Relaxed surfaces of YZr2W3Re3 (P-3m1)

Miller indices refer to the conventional cell with roughly a = 5.4 Å, c = 13.2 Å. A slab's termination, or an adsorbate's site, needn't be the most stable one. Unless it was free, the lattice is the bulk crystal's, which may come from another functional.

A (0001) slab (12 Re, 12 W, 4 Y and 8 Zr atoms), relaxed in RPBE:
36
Lattice="5.4259 0 0 0 9.398 0 0 0 28.5784" pbc="T T F"
W 0 0.006 7.999
Y 2.713 7.696 8.221
Y 0 3.238 8.286
Re 0 7.74 9.837
Re 1.405 0.826 9.86
Re 4.021 0.826 9.86
Re 2.713 3.223 9.977
Re 1.381 5.451 9.955
Re 4.044 5.451 9.955
Zr 0 3.122 11.52
Zr 2.713 7.85 11.492
W 2.713 1.566 12.072
W 0 6.262 12.091
Zr 2.713 4.7 12.64
Zr 0 9.392 12.554
W 2.713 0.006 14.272
W 1.356 2.349 14.289
W 4.069 2.349 14.289
W 0 4.693 14.306
W 1.356 7.048 14.289
W 4.069 7.048 14.289
Zr 0 9.397 15.939
Zr 2.713 4.705 16.024
W 0 3.133 16.506
W 2.713 7.835 16.487
Zr 2.713 1.577 17.059
Zr 0 6.247 17.086
Re 0 1.476 18.601
Re 1.332 8.646 18.623
Re 4.094 8.646 18.623
Re 1.308 3.872 18.719
Re 4.118 3.872 18.719
Re 2.713 6.357 18.741
Y 2.713 1.461 20.293
Y 0 6.401 20.357
W 2.713 4.693 20.579

A (0001) slab with O added as an adsorbate (1 O, 12 Re, 12 W, 4 Y and 8 Zr atoms), relaxed in RPBE with the first 27 atoms held:
37
Lattice="5.4259 0 0 0 9.398 0 0 0 28.5784" pbc="T T F"
W 0 0.006 6.749
Y 0 3.238 7.036
Y 2.713 7.696 6.971
Re 1.405 0.826 8.61
Re 4.021 0.826 8.61
Re 0 7.74 8.587
Re 2.713 3.223 8.727
Re 1.381 5.451 8.705
Re 4.044 5.451 8.705
Zr 2.713 7.85 10.242
Zr 0 3.122 10.27
W 2.713 1.566 10.822
W 0 6.262 10.841
Zr 0 9.392 11.304
Zr 2.713 4.7 11.39
W 2.713 0.006 13.022
W 1.356 2.349 13.039
W 4.069 2.349 13.039
W 1.356 7.048 13.039
W 4.069 7.048 13.039
W 0 4.693 13.056
Zr 0 9.397 14.689
Zr 2.713 4.705 14.774
W 2.713 7.835 15.237
W 0 3.133 15.256
Zr 2.713 1.577 15.809
Zr 0 6.247 15.836
Re 0 1.503 17.372
Re 1.324 3.925 17.43
Re 4.102 3.925 17.43
Re 1.329 8.678 17.384
Re 4.097 8.678 17.384
Re 2.713 6.398 17.454
Y 0 6.375 19.106
Y 2.713 1.519 19.181
W 2.713 4.578 19.449
O 2.713 3.165 20.647
